Relaxed structures from a DFT study of Al vacancy in RhAl (Pm-3m)

They can include metastable forms and reference structures, such as a clean host or a free molecule. Learned potentials proposed many of the starting structures, and made any amorphous part.

A periodic cell (Al53Rh54), relaxed in r2SCAN:
107
Lattice="8.9356 8.9356 0 8.9356 0 8.9356 8.9356 -8.9356 0" pbc="T T T"
Rh 5.957 -2.978 0
Rh 8.939 -2.97 0.003
Rh 11.911 -2.97 0.003
Rh 5.965 0.004 0.003
Rh 8.938 0.002 0.002
Rh 11.912 0.002 0.002
Rh 14.885 0.004 0.003
Rh 5.965 2.976 0.003
Rh 8.938 2.977 0.002
Rh 11.912 2.977 0.002
Rh 14.884 2.976 0.003
Rh 8.939 5.949 0.003
Rh 11.911 5.949 0.003
Rh 5.957 5.957 0
Al 7.459 -4.48 1.489
Al 10.425 -4.527 1.489
Al 13.391 -4.48 1.489
Al 4.455 -1.476 1.489
Al 7.445 -1.49 1.489
Al 10.425 -1.492 1.489
Al 13.404 -1.49 1.489
Al 16.395 -1.476 1.489
Al 4.408 1.49 1.489
Al 7.444 1.49 1.489
Al 10.425 1.49 1.489
Al 13.406 1.49 1.489
Al 16.442 1.49 1.489
Al 7.445 4.469 1.489
Al 10.425 4.471 1.489
Al 13.404 4.469 1.489
Al 10.425 7.507 1.489
Rh 11.921 -5.95 2.985
Rh 5.957 -2.978 2.978
Rh 8.939 -2.97 2.975
Rh 11.911 -2.97 2.975
Rh 14.893 -2.978 2.978
Rh 5.965 0.004 2.975
Rh 8.938 0.002 2.976
Rh 11.912 0.002 2.976
Rh 14.884 0.004 2.975
Rh 17.864 -0.007 2.985
Rh 5.965 2.976 2.975
Rh 8.938 2.977 2.976
Rh 11.912 2.977 2.976
Rh 14.884 2.976 2.975
Rh 17.864 2.986 2.985
Rh 8.939 5.949 2.975
Rh 11.911 5.949 2.975
Rh 11.921 8.929 2.985
Al 19.361 1.49 4.407
Al 13.391 -7.446 4.455
Al 10.425 -4.48 4.455
Al 13.388 -4.483 4.452
Al 16.382 -4.467 4.468
Al 7.446 -1.489 4.468
Al 10.425 -1.49 4.468
Al 13.404 -1.489 4.468
Al 16.398 -1.473 4.452
Al 19.36 -1.476 4.455
Al 7.446 1.49 4.468
Al 10.425 1.49 4.47
Al 13.404 1.49 4.468
Al 16.395 1.49 4.455
Al 10.425 4.469 4.468
Al 13.404 4.469 4.468
Al 16.398 4.453 4.452
Al 13.388 7.463 4.452
Rh 8.939 0.004 5.949
Rh 11.911 0.004 5.948
Rh 8.939 2.976 5.949
Rh 11.911 2.976 5.948
Rh 14.893 -5.957 5.957
Rh 8.936 -2.978 5.957
Rh 11.914 -2.978 5.957
Rh 14.893 -2.978 5.957
Rh 17.872 -2.978 5.957
Rh 5.957 0.001 5.957
Rh 14.893 0.001 5.957
Rh 17.875 0.004 5.965
Rh 20.846 0.004 5.965
Rh 14.893 2.979 5.957
Rh 17.875 2.975 5.965
Rh 20.846 2.976 5.965
Rh 11.914 5.957 5.957
Rh 14.893 5.957 5.957
Al 13.404 -4.467 7.446
Al 16.382 -1.489 7.446
Al 19.36 -1.49 7.445
Al 22.339 -1.489 7.446
Al 16.381 1.49 7.445
Al 19.36 1.49 7.443
Al 22.34 1.49 7.445
Al 16.382 4.469 7.446
Al 19.36 4.469 7.445
Al 16.395 -7.446 7.459
Al 16.398 -4.483 7.462
Al 19.361 -4.48 7.459
Al 10.425 -1.476 7.459
Al 13.388 -1.473 7.462
Al 10.425 1.49 7.506
Al 13.391 1.49 7.459
Al 13.388 4.453 7.462
Al 16.398 7.462 7.462
Rh 17.864 -5.95 8.928
Rh 11.921 -0.007 8.928
Rh 11.921 2.986 8.928
Rh 17.864 8.929 8.928
